Relaxed structures from a DFT study of a Si dangling bond (backed by three O) near the interface of nitrided SiO2 on Si(001)

They can include metastable forms and reference structures, such as a clean host or a free molecule. Learned potentials proposed many of the starting structures, and made any amorphous part.

A reaction's end (H6N9O79Si169, net moment 1 μB), relaxed in r2SCAN:
263
Lattice="12.1738 0 0 0 12.1738 0 0.1774 0.0424 29.7856" pbc="T T T"
O 0.74 5.779 0.132
O 4.863 9.852 0.175
O 7.21 2.599 0.312
Si 10.703 11.723 0.341
Si 1.617 0.298 0.371
Si 8.76 3.05 0.564
O 1.287 3.42 0.645
Si 4.03 5.388 0.556
Si 10.765 7.895 0.595
Si 6.364 10.359 0.615
Si 5.778 1.915 0.667
Si 8.486 7.001 0.714
Si 3.415 9.285 0.722
Si 0.068 6.35 1.558
Si 9.788 1.259 1.738
Si 1.411 2.217 1.749
Si 10.943 9.88 1.822
Si 4.85 3.666 1.903
Si 8.606 4.972 1.881
Si 3.752 7.296 1.876
Si 7.347 8.639 1.908
Si 6.106 0.036 2.001
Si 2.417 10.941 1.968
Si 11.641 1.843 3.102
Si 10.553 5.446 3.089
Si 1.834 6.758 3.125
Si 8.024 0.617 3.221
Si 6.735 4.326 3.196
Si 5.553 7.918 3.246
Si 3.076 2.973 3.255
Si 9.161 9.285 3.251
Si 0.597 10.305 3.253
Si 4.242 11.642 3.3
Si 0.032 0.029 4.534
Si 7.375 2.477 4.534
Si 11.049 3.652 4.521
Si 2.424 4.886 4.489
Si 9.852 7.328 4.45
Si 6.142 6.104 4.603
Si 1.249 8.507 4.591
Si 4.895 9.76 4.572
Si 3.698 1.246 4.689
Si 8.573 11.027 4.665
Si 9.203 3.08 5.892
Si 0.655 4.278 5.914
Si 4.265 5.487 5.885
Si 8.021 6.721 5.872
Si 11.598 7.917 5.923
Si 3.084 9.133 5.932
Si 6.718 10.378 5.946
Si 1.834 0.62 5.957
Si 5.57 1.86 5.951
Si 10.425 11.612 5.963
Si 6.134 0.022 7.311
Si 9.798 1.267 7.289
Si 1.255 2.468 7.294
Si 4.91 3.688 7.28
Si 8.595 4.907 7.266
Si 12.214 6.099 7.282
Si 3.687 7.3 7.281
Si 7.369 8.531 7.26
Si 11.014 9.751 7.29
Si 2.467 10.955 7.29
Si 7.978 0.625 8.641
Si 3.087 3.067 8.648
Si 6.746 4.31 8.625
Si 5.532 7.91 8.623
Si 9.177 9.147 8.641
Si 4.294 11.577 8.645
Si 11.612 1.867 8.659
Si 10.402 5.512 8.652
Si 1.865 6.704 8.653
Si 0.663 10.335 8.662
Si 3.675 1.228 9.992
Si 7.36 2.464 9.965
Si 11.023 3.7 10.009
Si 2.5 4.897 10.028
Si 6.144 6.118 10.025
Si 9.781 7.331 10.024
Si 1.254 8.51 10.039
Si 4.894 9.731 9.99
Si 8.57 10.966 10.002
Si 12.227 12.183 9.982
Si 5.521 1.849 11.298
Si 9.185 3.089 11.326
Si 6.723 10.339 11.335
Si 10.416 11.565 11.338
Si 1.861 0.6 11.368
Si 0.676 4.281 11.383
Si 4.318 5.536 11.408
Si 7.965 6.715 11.402
Si 11.594 7.926 11.409
Si 3.079 9.122 11.395
Si 9.832 1.256 12.625
Si 6.072 12.178 12.635
Si 1.301 2.438 12.719
Si 4.976 3.668 12.682
Si 8.579 4.866 12.749
Si 7.332 8.547 12.749
Si 12.212 6.087 12.758
Si 3.702 7.352 12.83
Si 10.989 9.772 12.764
Si 2.413 10.935 12.751
Si 7.951 0.653 13.851
Si 11.64 1.81 14.049
Si 3.18 3.046 14.022
Si 4.259 11.553 14.041
Si 6.76 4.243 14.114
Si 10.412 5.408 14.126
Si 9.152 9.174 14.102
Si 1.82 6.728 14.151
Si 5.558 7.97 14.2
Si 0.602 10.35 14.2
Si 8.516 11.124 15.305
Si 3.744 1.219 15.389
Si 7.398 2.35 15.359
Si 2.517 4.834 15.37
Si 9.786 7.278 15.375
Si 12.179 0.045 15.539
Si 11.033 3.562 15.5
Si 6.151 6.037 15.501
Si 1.168 8.516 15.603
Si 4.944 9.874 15.551
Si 5.746 1.272 16.626
Si 9.35 2.403 16.675
Si 0.873 3.865 16.713
Si 4.158 5.815 16.737
Si 7.929 6.951 16.72
Si 6.604 11.21 16.691
Si 10.101 12.169 16.694
Si 1.856 0.912 16.756
Si 3.172 8.887 16.81
Si 11.369 8.054 16.894
O 3.69 7.352 17.034
O 7.266 8.475 17.003
H 10.784 9.423 16.958
O 1.382 2.402 17.291
H 5.576 1.832 17.993
O 0.729 4.897 17.967
O 2.319 12.152 18.03
O 8.989 3.198 18.111
O 4.217 5.168 18.238
N 9.946 11.328 18.241
O 0.409 10.476 18.4
N 7.164 10.778 18.351
Si 7.035 9.073 18.509
N 3 9.485 18.454
Si 1.948 10.791 18.839
Si 8.396 6.656 19.019
O 5.557 8.684 18.995
Si 8.452 11.639 19.091
Si 11.181 10.565 19.208
O 8.166 1.065 19.284
Si 11.171 7.446 19.25
O 8.119 8.251 19.416
Si 8.352 2.666 19.509
Si 0.829 5.211 19.548
O 7.129 5.809 19.54
Si 4.073 8.734 19.607
N 9.932 6.176 19.677
Si 3.796 5.592 19.754
O 0.405 6.774 19.753
O 6.88 3.259 19.899
O 3.696 7.196 19.973
N 10.949 9.005 20.049
O 2.328 4.976 20.098
O 11.869 4.309 20.275
O 1.971 11.015 20.442
O 11.308 11.683 20.401
Si 6.53 4.709 20.552
O 8.73 11.105 20.6
Si 10.348 4.753 20.689
O 4.934 4.917 20.696
N 9.375 3.259 20.788
O 4.096 9.651 20.951
Si 10.044 11.642 21.42
Si 2.986 10.616 21.64
Si 10.814 9.029 21.797
O 7.332 4.97 21.941
O 9.744 0.856 22.085
O 10.462 5.259 22.24
O 3.535 12.008 22.248
Si 9.297 2.377 22.312
O 9.609 8.1 22.35
O 10.447 10.482 22.44
O 12.231 8.64 22.473
O 2.332 9.786 22.85
O 5.87 0.528 23.099
O 7.851 2.263 23.074
O 10.415 2.936 23.32
Si 7.064 5.642 23.386
Si 4.324 0.354 23.548
Si 10.995 4.425 23.531
O 5.463 5.585 23.474
O 7.511 7.196 23.528
O 0.433 4.378 23.596
H 11.731 6.804 23.559
Si 1.052 9.207 23.621
Si 8.826 8.134 23.792
Si 7 1.241 24.018
O 2.911 5.236 23.975
O 3.867 1.804 24.149
H 11.268 6.805 24.135
O 8.44 9.642 24.31
O 7.771 4.76 24.546
O 0.402 10.362 24.53
O 7.923 0.071 24.593
Si 4.375 5.451 24.63
O 1.468 8.006 24.619
Si 1.584 4.638 24.689
O 4.143 11.425 24.724
O 10.36 4.936 24.927
O 10.305 11.484 25.087
Si 8.76 11 25.162
O 6.187 1.962 25.265
Si 4.633 2.479 25.442
O 4.675 4.102 25.481
O 4.494 6.805 25.509
O 1.889 3.312 25.552
Si 8.949 4.602 25.652
Si 11.686 10.953 25.727
O 1.113 5.685 25.8
Si 0.92 7.255 25.947
O 5.355 9.407 25.865
Si 4.349 10.668 26.122
O 11.522 7.44 26.244
O 8.994 3.109 26.273
Si 5.265 7.882 26.449
O 0.371 12.078 26.5
O 2.973 10.01 26.697
O 8.392 10.751 26.714
O 8.711 5.642 26.846
O 6.747 7.37 26.766
N 3.771 2.065 26.901
O 11.283 9.886 26.866
Si 2.287 2.952 27.08
O 1.721 7.767 27.241
O 9.227 8.194 27.226
O 4.843 11.757 27.236
Si 10.822 8.419 27.311
O 10.789 1.488 27.481
Si 8.151 7.013 27.462
Si 9.377 2.25 27.601
O 1.145 2.048 27.744
Si 2.877 8.751 27.728
Si 12.243 0.863 27.772
H 7.259 1.316 27.817
O 4.318 7.989 27.764
N 8.227 1.026 27.884
Si 4.206 0.855 28.041
O 2.333 4.268 28.05
Si 8.452 11.528 28.134
O 9.531 3.307 28.839
O 11.342 8.138 28.802
O 9.875 11.309 28.904
O 2.943 0.423 28.966
O 5.347 1.477 29.007
O 7.934 6.814 29.039
O 7.303 10.821 29.027
H 5.114 5.631 29.179
O 2.563 9.206 29.233
N 0.212 0.119 29.351
Si 2.087 4.712 29.608

A reaction's end (H6N9O79Si169, net moment 1 μB), relaxed in r2SCAN:
263
Lattice="12.1738 0 0 0 12.1738 0 0.1774 0.0424 29.7856" pbc="T T T"
O 0.739 5.77 0.136
O 4.859 9.846 0.172
O 7.209 2.592 0.31
Si 10.694 11.719 0.337
Si 1.61 0.29 0.37
Si 8.758 3.046 0.561
O 1.286 3.411 0.644
Si 4.029 5.382 0.556
Si 10.766 7.885 0.601
Si 6.359 10.359 0.612
Si 5.777 1.909 0.669
Si 8.484 6.996 0.723
Si 3.412 9.277 0.721
Si 0.069 6.341 1.563
Si 9.786 1.256 1.737
Si 1.408 2.21 1.75
Si 10.939 9.877 1.818
Si 4.849 3.661 1.904
Si 8.606 4.965 1.884
Si 3.752 7.29 1.878
Si 7.345 8.64 1.907
Si 6.102 0.033 2.003
Si 2.414 10.934 1.966
Si 11.638 1.84 3.103
Si 10.553 5.44 3.092
Si 1.835 6.755 3.127
Si 8.022 0.614 3.221
Si 6.733 4.322 3.198
Si 5.552 7.916 3.246
Si 3.074 2.969 3.255
Si 9.16 9.283 3.251
Si 0.592 10.302 3.251
Si 4.237 11.639 3.3
Si 0.031 0.026 4.534
Si 7.373 2.474 4.536
Si 11.049 3.648 4.524
Si 2.424 4.882 4.49
Si 9.851 7.326 4.45
Si 6.142 6.103 4.604
Si 1.247 8.505 4.591
Si 4.893 9.758 4.572
Si 3.696 1.243 4.69
Si 8.572 11.026 4.665
Si 9.201 3.078 5.894
Si 0.655 4.276 5.915
Si 4.264 5.486 5.885
Si 8.02 6.72 5.873
Si 11.596 7.916 5.923
Si 3.082 9.133 5.932
Si 6.717 10.378 5.945
Si 1.832 0.62 5.957
Si 5.569 1.859 5.952
Si 10.424 11.611 5.964
Si 6.134 0.022 7.311
Si 9.798 1.267 7.29
Si 1.254 2.468 7.296
Si 4.91 3.688 7.28
Si 8.595 4.906 7.266
Si 12.214 6.099 7.282
Si 3.686 7.3 7.281
Si 7.368 8.532 7.26
Si 11.014 9.751 7.29
Si 2.466 10.956 7.29
Si 7.977 0.627 8.641
Si 3.087 3.068 8.649
Si 6.746 4.312 8.626
Si 5.531 7.912 8.622
Si 9.177 9.148 8.641
Si 4.293 11.579 8.645
Si 11.612 1.868 8.66
Si 10.402 5.513 8.652
Si 1.864 6.705 8.653
Si 0.663 10.336 8.662
Si 3.676 1.23 9.993
Si 7.361 2.467 9.966
Si 11.023 3.703 10.01
Si 2.5 4.9 10.028
Si 6.144 6.121 10.025
Si 9.781 7.333 10.024
Si 1.254 8.512 10.039
Si 4.895 9.733 9.99
Si 8.57 10.968 10.002
Si 12.227 12.185 9.983
Si 5.521 1.853 11.3
Si 9.185 3.093 11.326
Si 6.724 10.344 11.335
Si 10.416 11.568 11.338
Si 1.863 0.603 11.367
Si 0.675 4.285 11.384
Si 4.319 5.541 11.408
Si 7.965 6.719 11.402
Si 11.594 7.93 11.409
Si 3.079 9.125 11.395
Si 9.832 1.259 12.625
Si 6.074 12.182 12.636
Si 1.303 2.442 12.718
Si 4.978 3.674 12.682
Si 8.58 4.871 12.748
Si 7.333 8.552 12.749
Si 12.212 6.092 12.758
Si 3.703 7.357 12.831
Si 10.989 9.777 12.764
Si 2.415 10.939 12.751
Si 7.952 0.66 13.854
Si 11.641 1.815 14.047
Si 3.18 3.053 14.021
Si 4.261 11.558 14.041
Si 6.762 4.25 14.115
Si 10.411 5.415 14.127
Si 9.152 9.181 14.102
Si 1.82 6.733 14.15
Si 5.559 7.977 14.201
Si 0.604 10.355 14.198
Si 8.518 11.131 15.307
Si 3.747 1.227 15.386
Si 7.401 2.358 15.361
Si 2.517 4.84 15.371
Si 9.785 7.286 15.376
Si 12.18 0.05 15.536
Si 11.035 3.568 15.496
Si 6.155 6.045 15.501
Si 1.171 8.523 15.602
Si 4.95 9.882 15.554
Si 5.747 1.282 16.628
Si 1.858 0.918 16.748
Si 9.355 2.411 16.676
Si 0.873 3.87 16.714
Si 4.161 5.82 16.733
Si 7.928 6.965 16.723
Si 6.608 11.222 16.697
Si 10.104 12.176 16.696
Si 3.177 8.892 16.809
Si 11.37 8.067 16.891
O 3.696 7.358 17.034
O 7.258 8.486 17.01
H 10.784 9.435 16.95
O 1.383 2.407 17.288
H 5.574 1.843 17.994
O 0.721 4.895 17.972
O 2.324 12.156 18.017
O 9.005 3.211 18.111
O 4.22 5.17 18.233
N 9.951 11.34 18.245
O 0.41 10.482 18.39
N 7.172 10.795 18.358
Si 7.037 9.09 18.516
N 3.002 9.49 18.452
Si 1.949 10.798 18.828
Si 8.401 6.675 19.021
O 5.561 8.706 19.014
Si 8.46 11.656 19.099
Si 11.181 7.461 19.247
Si 11.189 10.579 19.21
O 8.178 1.084 19.289
O 8.127 8.27 19.417
Si 8.365 2.686 19.51
O 7.133 5.831 19.544
Si 0.832 5.221 19.55
Si 4.07 8.739 19.611
Si 3.799 5.595 19.748
N 9.939 6.195 19.677
O 0.416 6.788 19.743
O 6.89 3.277 19.89
O 3.699 7.199 19.964
O 2.332 4.981 20.094
N 10.96 9.018 20.052
O 11.873 4.333 20.294
O 1.963 11.029 20.428
O 11.323 11.701 20.397
Si 6.535 4.723 20.548
O 8.745 11.135 20.613
Si 10.352 4.78 20.698
O 4.938 4.925 20.69
N 9.38 3.284 20.794
O 4.07 9.643 20.963
Si 10.067 11.667 21.426
Si 2.947 10.601 21.64
Si 10.767 9.026 21.794
O 7.334 4.981 21.938
O 9.79 0.886 22.094
O 10.463 5.307 22.248
Si 9.297 2.397 22.316
O 9.505 8.152 22.291
O 3.498 11.98 22.275
O 10.469 10.496 22.436
O 12.122 8.545 22.546
O 2.239 9.747 22.802
O 7.838 2.25 23.05
O 5.851 0.512 23.096
O 10.381 2.99 23.338
Si 7.05 5.648 23.383
Si 10.994 4.47 23.541
O 5.453 5.538 23.474
O 7.444 7.215 23.515
Si 4.308 0.336 23.556
O 0.431 4.376 23.595
Si 0.997 9.155 23.623
Si 8.758 8.15 23.74
H 11.597 6.732 23.774
Si 6.989 1.233 24.003
O 2.902 5.234 23.993
O 3.856 1.788 24.155
O 8.409 9.642 24.303
O 7.793 4.788 24.539
O 7.923 0.072 24.58
Si 4.371 5.435 24.638
O 1.456 7.959 24.609
O 0.386 10.316 24.553
Si 1.576 4.628 24.698
H 9.627 7.5 24.715
O 4.134 11.409 24.733
O 10.38 4.98 24.944
O 10.293 11.457 25.088
Si 8.741 10.992 25.155
O 6.183 1.957 25.252
Si 4.626 2.466 25.444
O 4.664 4.089 25.495
O 4.509 6.795 25.505
O 1.885 3.296 25.552
Si 8.964 4.623 25.653
Si 11.672 10.934 25.738
O 1.092 5.659 25.821
Si 0.906 7.231 25.95
O 5.352 9.398 25.873
Si 4.343 10.656 26.132
O 11.512 7.443 26.24
O 9.01 3.124 26.264
Si 5.267 7.872 26.454
O 0.358 12.069 26.493
O 2.968 9.996 26.705
O 8.37 10.752 26.709
O 6.751 7.372 26.775
N 3.768 2.05 26.903
O 8.713 5.647 26.858
O 11.274 9.885 26.895
Si 2.285 2.94 27.081
O 1.716 7.751 27.235
O 4.84 11.745 27.243
O 9.226 8.195 27.263
Si 10.822 8.412 27.327
O 10.786 1.489 27.477
Si 8.149 7.013 27.482
Si 9.377 2.256 27.591
O 1.144 2.035 27.744
Si 2.871 8.733 27.73
Si 12.237 0.855 27.767
H 7.256 1.326 27.798
O 4.312 7.971 27.764
N 8.223 1.033 27.866
Si 4.202 0.844 28.046
O 2.332 4.256 28.051
Si 8.441 11.534 28.126
O 9.527 3.307 28.836
O 11.357 8.114 28.809
O 9.863 11.316 28.899
O 2.939 0.413 28.969
O 5.343 1.47 29.011
O 7.293 10.833 29.026
O 7.92 6.803 29.055
H 5.113 5.624 29.18
O 2.558 9.186 29.236
N 0.205 0.112 29.348
Si 2.086 4.704 29.609

A reaction's end (H6N9O79Si169, net moment 1 μB), relaxed in HSE06:
263
Lattice="12.1738 0 0 0 12.1738 0 0.1774 0.0424 29.7856" pbc="T T T"
O 0.732 5.761 0.163
O 4.878 9.838 0.197
O 7.21 2.596 0.345
Si 1.616 0.304 0.382
Si 10.707 11.733 0.353
Si 8.758 3.049 0.586
Si 4.019 5.381 0.583
Si 10.765 7.896 0.617
Si 6.372 10.357 0.634
Si 5.777 1.914 0.685
O 1.285 3.408 0.67
Si 8.496 6.996 0.737
Si 3.426 9.278 0.733
Si 0.065 6.346 1.579
Si 9.79 1.26 1.756
Si 1.41 2.209 1.775
Si 10.943 9.886 1.832
Si 4.851 3.663 1.924
Si 8.607 4.968 1.904
Si 3.75 7.292 1.897
Si 7.35 8.635 1.922
Si 6.104 0.034 2.017
Si 2.42 10.937 1.97
Si 11.64 1.841 3.121
Si 10.554 5.446 3.106
Si 1.832 6.759 3.142
Si 8.024 0.614 3.234
Si 6.735 4.324 3.213
Si 3.078 2.969 3.272
Si 5.555 7.914 3.259
Si 9.164 9.286 3.261
Si 0.599 10.304 3.26
Si 4.238 11.64 3.31
Si 0.034 0.024 4.544
Si 7.376 2.474 4.545
Si 11.052 3.651 4.535
Si 2.426 4.885 4.499
Si 9.853 7.329 4.458
Si 6.143 6.103 4.616
Si 1.249 8.508 4.602
Si 4.895 9.758 4.579
Si 3.699 1.241 4.703
Si 8.573 11.025 4.675
Si 9.204 3.079 5.9
Si 0.658 4.276 5.923
Si 4.265 5.486 5.893
Si 8.023 6.721 5.878
Si 11.597 7.917 5.93
Si 3.086 9.131 5.938
Si 1.834 0.617 5.966
Si 5.572 1.857 5.959
Si 6.718 10.376 5.951
Si 10.427 11.609 5.97
Si 6.136 0.02 7.315
Si 9.801 1.266 7.292
Si 1.257 2.466 7.3
Si 4.912 3.686 7.284
Si 8.597 4.906 7.27
Si 12.216 6.099 7.285
Si 3.688 7.298 7.285
Si 7.369 8.53 7.263
Si 11.015 9.75 7.295
Si 2.469 10.953 7.295
Si 7.981 0.624 8.641
Si 6.748 4.309 8.626
Si 5.534 7.908 8.623
Si 9.178 9.145 8.641
Si 4.296 11.575 8.646
Si 11.614 1.865 8.661
Si 3.089 3.065 8.651
Si 10.404 5.511 8.653
Si 1.866 6.702 8.654
Si 0.666 10.332 8.663
Si 3.678 1.226 9.991
Si 7.363 2.464 9.963
Si 11.025 3.7 10.007
Si 2.502 4.896 10.027
Si 6.145 6.116 10.024
Si 9.782 7.329 10.021
Si 1.256 8.507 10.037
Si 4.896 9.729 9.988
Si 8.572 10.964 9.999
Si 12.231 12.181 9.979
Si 5.525 1.847 11.294
Si 9.187 3.09 11.32
Si 6.726 10.338 11.328
Si 10.42 11.562 11.331
Si 1.865 0.598 11.363
Si 0.678 4.281 11.38
Si 4.32 5.535 11.404
Si 7.967 6.713 11.397
Si 11.595 7.924 11.403
Si 3.081 9.119 11.39
Si 9.835 1.253 12.611
Si 6.075 12.176 12.627
Si 1.306 2.437 12.71
Si 4.981 3.667 12.674
Si 8.582 4.866 12.743
Si 7.334 8.546 12.74
Si 2.416 10.931 12.742
Si 12.212 6.087 12.752
Si 3.704 7.35 12.823
Si 10.993 9.77 12.754
Si 7.957 0.651 13.838
Si 11.642 1.807 14.032
Si 3.185 3.044 14.011
Si 4.263 11.548 14.029
Si 6.764 4.241 14.105
Si 10.413 5.408 14.121
Si 1.82 6.728 14.141
Si 9.156 9.171 14.088
Si 5.561 7.968 14.188
Si 0.606 10.346 14.187
Si 7.403 2.344 15.343
Si 8.526 11.122 15.286
Si 3.748 1.214 15.373
Si 2.518 4.832 15.355
Si 9.785 7.282 15.368
Si 12.183 0.044 15.518
Si 11.035 3.554 15.481
Si 6.155 6.039 15.486
Si 4.951 9.87 15.537
Si 1.17 8.517 15.594
Si 5.753 1.259 16.602
Si 1.858 0.907 16.736
Si 9.355 2.393 16.658
Si 0.875 3.856 16.694
Si 4.159 5.819 16.715
Si 7.926 6.957 16.712
Si 6.616 11.202 16.667
Si 10.109 12.167 16.675
Si 3.177 8.889 16.8
Si 11.367 8.07 16.882
H 10.786 9.442 16.939
O 3.695 7.355 17.007
O 7.25 8.471 16.997
O 1.384 2.395 17.265
O 0.725 4.882 17.948
H 5.58 1.817 17.968
O 2.316 12.145 18.006
O 9.003 3.188 18.092
O 4.218 5.173 18.213
N 9.959 11.334 18.223
N 7.181 10.781 18.324
N 3.006 9.486 18.442
O 0.416 10.463 18.398
Si 7.036 9.08 18.498
Si 1.954 10.792 18.828
Si 8.399 6.661 19.009
O 5.561 8.715 19.003
Si 8.463 11.646 19.066
Si 11.169 7.449 19.236
Si 11.185 10.561 19.195
O 8.177 1.069 19.262
O 8.117 8.251 19.4
Si 8.362 2.669 19.49
Si 0.829 5.212 19.523
O 7.145 5.806 19.537
Si 4.074 8.737 19.601
Si 3.8 5.593 19.728
N 9.937 6.181 19.664
O 0.404 6.773 19.718
O 6.89 3.261 19.879
O 3.71 7.195 19.949
N 10.945 9.003 20.04
O 2.33 4.985 20.069
O 11.872 4.317 20.258
O 1.987 11.031 20.426
O 11.317 11.677 20.385
Si 6.534 4.706 20.538
O 8.738 11.115 20.574
Si 10.354 4.758 20.678
O 4.938 4.913 20.664
N 9.376 3.269 20.774
O 4.076 9.635 20.955
Si 10.049 11.649 21.395
Si 2.975 10.612 21.636
Si 10.793 9.036 21.787
O 7.317 4.963 21.936
O 9.759 0.868 22.048
O 10.476 5.256 22.229
Si 9.303 2.379 22.295
O 9.58 8.121 22.34
O 3.534 11.99 22.262
O 10.434 10.492 22.42
O 12.196 8.64 22.484
O 2.294 9.787 22.833
O 5.865 0.531 23.093
O 7.863 2.246 23.065
O 10.421 2.937 23.3
Si 7.055 5.64 23.378
Si 10.995 4.424 23.526
O 5.456 5.584 23.467
O 7.5 7.194 23.515
Si 4.327 0.34 23.556
O 0.431 4.381 23.615
H 11.691 6.813 23.572
Si 1.023 9.215 23.619
Si 8.804 8.142 23.782
Si 6.998 1.238 24.009
O 2.908 5.247 23.985
O 3.86 1.782 24.163
H 11.236 6.797 24.157
O 8.42 9.641 24.323
O 7.763 4.765 24.54
O 0.388 10.377 24.529
O 7.909 0.065 24.595
Si 4.378 5.45 24.629
O 1.433 8.02 24.623
Si 1.585 4.649 24.701
O 4.166 11.41 24.732
O 10.344 4.924 24.916
O 10.287 11.47 25.094
O 6.184 1.963 25.249
Si 8.741 10.998 25.173
Si 4.631 2.475 25.441
O 4.675 4.096 25.467
O 4.518 6.798 25.512
O 1.9 3.328 25.566
Si 8.938 4.604 25.649
Si 11.668 10.948 25.733
O 1.122 5.699 25.809
O 5.357 9.403 25.894
Si 0.908 7.264 25.955
Si 4.356 10.668 26.139
O 8.987 3.122 26.293
O 11.513 7.421 26.271
Si 5.265 7.876 26.466
O 0.339 12.072 26.516
O 2.982 10.015 26.714
O 8.38 10.768 26.73
O 8.699 5.649 26.836
O 6.739 7.373 26.811
N 3.78 2.076 26.911
O 11.277 9.868 26.86
Si 2.291 2.955 27.091
O 1.707 7.792 27.24
O 9.222 8.19 27.237
O 4.833 11.768 27.247
Si 10.815 8.411 27.327
O 10.792 1.516 27.5
Si 8.152 7.009 27.48
Si 9.376 2.265 27.619
O 1.152 2.037 27.732
Si 2.875 8.754 27.736
Si 12.236 0.869 27.781
H 7.265 1.327 27.841
O 4.301 7.971 27.765
N 8.232 1.037 27.902
Si 4.206 0.867 28.055
O 2.327 4.255 28.079
Si 8.455 11.54 28.15
O 11.323 8.143 28.822
O 9.523 3.313 28.862
O 9.881 11.327 28.914
O 2.946 0.447 28.986
O 5.346 1.485 29.023
O 7.964 6.795 29.057
O 7.319 10.833 29.057
H 5.098 5.629 29.206
O 2.578 9.2 29.244
N 0.212 0.134 29.364
Si 2.079 4.699 29.635
